Relaxed surfaces of Hf12O23 (P1)

Miller indices refer to the conventional cell with roughly a = 7.3 Å, b = 7.4 Å, c = 8.5 Å, alpha = 86.8°, beta = 94.8°, gamma = 114.7°. A slab's termination, or an adsorbate's site, needn't be the most stable one. Unless it was free, the lattice is the bulk crystal's, which may come from another functional.

A (20-1) slab (48 Hf and 92 O atoms), relaxed in r2SCAN with the first 61 atoms held:
140
Lattice="7.3889 0 0 -2.0919 17.7765 0 0 0 26.9349" pbc="T T F"
O 4.201 11.152 11.069
O 3.61 5.716 11.223
O 4.646 17.597 11.193
O 0.481 11.637 11.257
Hf 1.432 0.618 11.532
Hf 2.505 12.447 11.541
Hf 5.666 6.541 11.553
O 3.125 1.746 11.68
O -0.03 7.662 11.689
O 4.202 13.593 11.688
Hf 4.822 0.45 11.817
Hf 1.658 6.385 11.811
Hf 5.894 12.307 11.82
Hf 3.895 3.626 11.964
Hf 0.747 9.566 11.971
Hf 4.958 15.47 11.969
O 5.587 2.332 12.093
O 2.43 8.269 12.109
O -0.723 14.18 12.108
Hf -0.098 3.461 12.244
Hf 4.111 9.393 12.229
Hf 0.971 15.313 12.232
O 1.95 4.281 12.553
O 6.174 10.221 12.553
O 3.02 16.127 12.556
O -0.777 16.635 12.736
O 5.55 4.769 12.768
O 0.701 1.69 13.122
O 4.938 7.615 13.137
O 1.782 13.537 13.13
O 4.367 0.422 13.798
O 1.217 6.356 13.801
O 5.45 12.299 13.807
O 3.731 3.282 14.218
O 0.624 9.214 14.167
O 4.838 15.124 14.182
O 4.176 9.728 14.342
O 0.012 3.768 14.406
O 1.049 15.624 14.372
Hf 2.036 4.578 14.69
Hf -1.129 10.525 14.682
Hf 3.104 16.449 14.702
O 3.733 5.724 14.837
O 0.564 11.653 14.829
O 4.797 17.569 14.838
Hf 5.425 4.438 14.969
Hf 2.261 10.357 14.967
Hf -0.903 16.292 14.96
Hf 0.278 1.697 15.12
Hf 4.489 7.601 15.118
Hf 1.333 13.533 15.113
O 3.025 12.24 15.243
O 1.961 0.4 15.259
O 6.197 6.311 15.257
Hf 3.641 1.524 15.379
Hf 0.502 7.444 15.382
Hf 4.73 13.368 15.393
O 5.705 2.351 15.702
O 2.551 8.258 15.705
O -0.611 14.188 15.702
O 6.142 8.766 15.885
O 4.268 4.238 7.506
O 1.107 10.14 7.502
O 5.357 16.056 7.508
O 3.623 7.235 7.945
O 0.465 13.14 7.941
O 6.713 1.314 8.044
O -0.126 7.503 8.033
O 4.11 13.41 8.047
O 3.119 1.58 8.104
Hf 4.995 2.642 8.38
O 6.825 3.762 8.378
Hf 1.844 8.546 8.388
O 3.632 9.677 8.44
Hf -1.308 14.472 8.397
O 0.479 15.57 8.495
O 6.012 10.248 8.644
O 2.857 16.177 8.603
Hf 1.026 2.374 8.682
O 1.805 4.311 8.688
Hf 5.263 8.29 8.656
Hf 2.093 14.207 8.663
Hf 0.109 5.615 8.936
Hf 0.393 11.294 8.934
Hf 4.604 17.216 8.946
Hf 3.553 5.396 8.95
Hf 4.339 11.539 8.953
Hf 1.218 17.467 8.953
O 1.324 0.311 9.442
O 5.55 6.212 9.447
O 2.385 12.13 9.45
O 1.764 6.687 9.648
O -1.39 12.591 9.673
O 4.377 3.622 9.999
O 1.182 9.535 9.986
O 5.398 15.457 9.998
O 0.677 2.458 10.629
O 4.91 8.358 10.617
O 1.762 14.287 10.628
O -0.008 5.207 11.007
O 1.065 17.068 11.008
O 2.998 14.686 15.94
O 1.249 5.615 16.292
O 5.454 11.533 16.293
O 2.314 17.461 16.309
O 5.008 4.464 16.942
O 1.838 10.358 16.942
O -1.393 16.278 16.923
O 0.19 1.398 17.254
O 4.414 7.305 17.278
O 1.192 13.213 17.324
O 3.756 1.874 17.446
O 0.617 7.777 17.472
O 4.855 13.679 17.501
Hf 1.823 2.441 17.978
Hf 5.779 2.688 17.976
Hf 6.055 8.383 17.992
Hf 2.627 8.589 17.999
Hf 2.883 14.293 18.015
Hf -0.542 14.516 17.955
Hf 5.092 11.628 18.248
O 0.151 3.738 18.292
Hf 0.906 5.691 18.257
O 4.39 9.63 18.343
O 1.215 15.584 18.26
Hf 1.963 17.54 18.265
O 2.541 4.319 18.412
Hf 4.326 5.441 18.539
O -0.634 10.312 18.484
Hf 1.178 11.342 18.547
O 3.59 16.148 18.538
Hf -1.995 17.269 18.536
O 2.07 0.524 18.858
O 5.702 0.83 18.943
O 6.293 6.499 18.891
O 3.123 12.401 18.894
O 2.541 6.741 18.982
O 5.043 3.837 19.414
O 1.882 9.73 19.424
O -1.251 15.678 19.4

A (001) slab (24 Hf and 46 O atoms), relaxed in r2SCAN with the first 31 atoms held:
70
Lattice="7.2805 0 0 -3.0757 6.7184 0 0 0 31.4643" pbc="T T F"
O -1.59 5.266 12.026
O 2.287 6.34 12.197
O 0.31 1.968 12.423
O 3.123 1.258 12.695
O 2.626 3.74 13.124
O 5.445 3.02 13.384
O 0.376 5.36 13.615
O 4.251 6.433 13.801
Hf 2.345 5.475 14.164
Hf -1.521 4.977 14.256
Hf 3.577 2.297 14.395
Hf -0.294 1.819 14.484
O 5.076 0.852 14.839
O 1.68 1.923 15.018
O 3.879 4.254 15.267
O -0.567 3.556 15.508
O -1.057 6.038 15.956
O 1.739 5.332 16.223
O -0.24 0.932 16.427
O 3.631 1.978 16.657
Hf 1.737 1.039 16.989
Hf 5.145 0.565 17.064
Hf -0.114 4.619 17.233
Hf 3.281 4.11 17.311
O 1.39 3.15 17.677
O 5.261 4.212 17.842
O 3.02 5.852 18.339
O 5.593 1.61 18.77
O 1.188 0.887 19.019
O 3.358 3.254 19.268
O -0.041 4.36 19.423
O -0.277 5.903 7.618
O 0.422 0.969 7.886
O 2.504 5.19 7.935
O 4.244 1.77 8.209
Hf 2.363 0.851 8.546
Hf 5.972 0.437 8.597
Hf 0.625 4.64 8.806
Hf 3.94 3.875 8.914
O 2.06 2.98 9.234
O -1.289 3.888 9.259
O 3.921 5.736 9.855
O 6.232 1.396 10.369
O 1.915 0.722 10.568
O 4.038 3.182 10.831
O 0.641 4.169 10.997
Hf -1.23 3.191 11.312
Hf 2.137 2.691 11.437
Hf 4.186 6.716 11.596
Hf 0.304 6.227 11.653
Hf 5.335 3.354 19.765
Hf 1.463 2.882 19.879
Hf 6.584 0.184 20.041
Hf -0.421 6.412 20.163
O -2.281 5.438 20.486
O 1.607 6.455 20.665
O -0.415 2.154 20.887
O 2.459 1.48 21.115
O 1.773 3.895 21.602
O 4.706 3.197 21.76
O -0.369 5.704 22.228
O 3.597 6.626 22.274
Hf 1.683 5.748 22.596
Hf 4.982 4.968 22.697
Hf 6.326 2.05 22.931
Hf 2.754 2.47 22.867
O 4.482 1.061 23.354
O 0.998 1.924 23.545
O 3.096 4.448 23.609
O -1.3 3.739 23.89

A (011) slab (24 Hf and 46 O atoms), relaxed in r2SCAN with the first 26 atoms held:
70
Lattice="7.2805 0 0 -2.359 10.6844 0 0 0 25.8645" pbc="T T F"
O 3.332 5.682 11.038
O 1.272 0.007 11.267
Hf 5.227 6.567 11.571
O 4.355 1.881 11.814
O 3.751 8.154 11.847
Hf 1.829 6.918 11.917
O -0.072 6.202 11.994
O 5.297 4.481 12.084
O 1.52 2.498 12.218
Hf 3.4 3.74 12.173
O 0.875 8.794 12.267
Hf -0.014 4.117 12.511
O 3.952 10.6 12.817
O 1.892 4.99 13.047
Hf 0.922 0.792 13.354
O 4.969 6.809 13.593
Hf 4.808 1.164 13.709
O 6.66 2.4 13.656
O 2.902 0.434 13.759
Hf 4.019 8.681 13.949
O -1.36 9.405 13.873
O 2.156 7.458 13.989
O 3.864 3.042 14.052
Hf 0.611 9.053 14.283
O -0.359 4.864 14.581
O 2.522 9.957 14.843
O -0.229 6.256 7.559
O 3.616 6.753 7.962
O 0.687 2.721 8.24
Hf 1.539 7.122 8.17
O 0.106 8.704 8.39
Hf -1.695 7.683 8.514
O 5.085 3.436 8.597
Hf -0.251 4.377 8.635
O 1.732 5.197 8.677
O 4.571 9.327 8.78
Hf 3.705 4.929 9.099
O 2.766 0.802 9.343
O 5.514 5.847 9.581
Hf 4.563 1.667 9.856
Hf 1.192 1.984 10.024
O 1.579 7.623 10.046
O 6.567 1.23 10.109
O 3.049 3.248 10.146
Hf 0.446 9.556 10.303
O 2.328 10.265 10.275
O 0.197 3.867 10.504
Hf 4.295 9.854 10.66
Hf 1.548 5.756 15.215
O 0.722 1.039 15.365
O -0.071 7.387 15.375
Hf 5.403 6.043 15.541
O 3.522 5.348 15.563
O 1.629 3.704 15.741
Hf -0.253 2.93 15.81
O 4.308 8.001 15.827
Hf 3.631 3.223 15.998
O 0.348 9.754 16.306
O 5.428 4.029 16.493
Hf 4.504 0.03 16.747
O 1.347 6.277 17.133
Hf 1.165 0.526 17.229
O 3.166 1.501 17.241
O 4.107 10.415 17.219
Hf 0.255 7.901 17.363
O 5.708 6.864 17.529
O 0.257 2.19 17.614
Hf 4.29 8.458 17.705
O 2.215 8.82 17.913
O -1.194 9.316 18.312

A (010) slab (24 Hf and 46 O atoms), relaxed in r2SCAN with the first 33 atoms held:
70
Lattice="7.2805 0 0 0.7167 8.4586 0 0 0 29.5194" pbc="T T F"
O 3.172 2.218 11.948
O 1.809 4.824 12.034
O 7.124 6.416 11.975
Hf 3.778 4.273 12.137
O 4.453 0.091 12.421
O 0.376 2.469 12.66
Hf 1.739 6.769 12.946
O 3.72 6.22 13.046
O 5.684 4.615 13.103
Hf 5.621 6.825 13.436
Hf 3.503 1.334 13.88
O 3.433 3.552 14.217
O 7.543 7.83 14.159
O 5.398 1.963 14.262
Hf 7.375 1.399 14.356
O 1.481 5.686 14.67
O 4.667 8.064 14.888
Hf 5.344 3.885 15.192
O 1.989 1.709 15.303
O 7.318 3.349 15.284
O 5.948 5.942 15.387
Hf 1.934 3.964 15.672
Hf 7.811 6.918 16.124
O 3.802 4.958 16.417
O 7.028 0.664 16.451
O 2.433 7.529 16.52
Hf 4.404 6.998 16.618
O 5.072 2.823 16.906
O 0.983 5.202 17.143
Hf 1.639 1.008 17.419
O 3.618 0.475 17.509
O 2.236 3.048 17.608
O 6.314 7.349 17.622
O 6.686 3.74 7.735
O 4.491 6.083 7.942
O 3.088 3.681 8.32
Hf 1.128 4.231 8.584
Hf 4.954 4.355 8.708
O 1.626 6.331 8.736
Hf 3.614 7.061 9.391
O 5.6 7.77 9.695
O 2.85 0.73 9.797
O 6.849 5.172 9.81
Hf 7.486 7.117 10.039
O 0.969 3.036 10.181
O 4.077 5.436 10.449
O 6.729 0.715 10.561
Hf 4.666 1.132 10.715
O 5.259 3.17 10.734
O 2.07 7.533 11.008
Hf 1.349 1.235 11.176
Hf 7.17 4.156 11.612
Hf 5.524 1.099 17.96
Hf 4.104 4.036 18.387
O 4.1 6.249 18.619
O 7.45 2.063 18.846
Hf 0.753 4.148 18.833
O 6 4.591 18.95
O 2.089 8.283 19.113
O 4.519 2.289 19.385
Hf 5.946 6.674 19.551
O 2.584 4.527 19.749
O 0.564 5.992 19.866
Hf 2.563 6.63 20.161
Hf 0.631 0.909 20.819
Hf 4.344 1.002 20.909
O 4.61 7.388 20.894
O 2.399 1.659 21.209
O 1.783 7.644 21.627
O 6.108 1.358 21.666
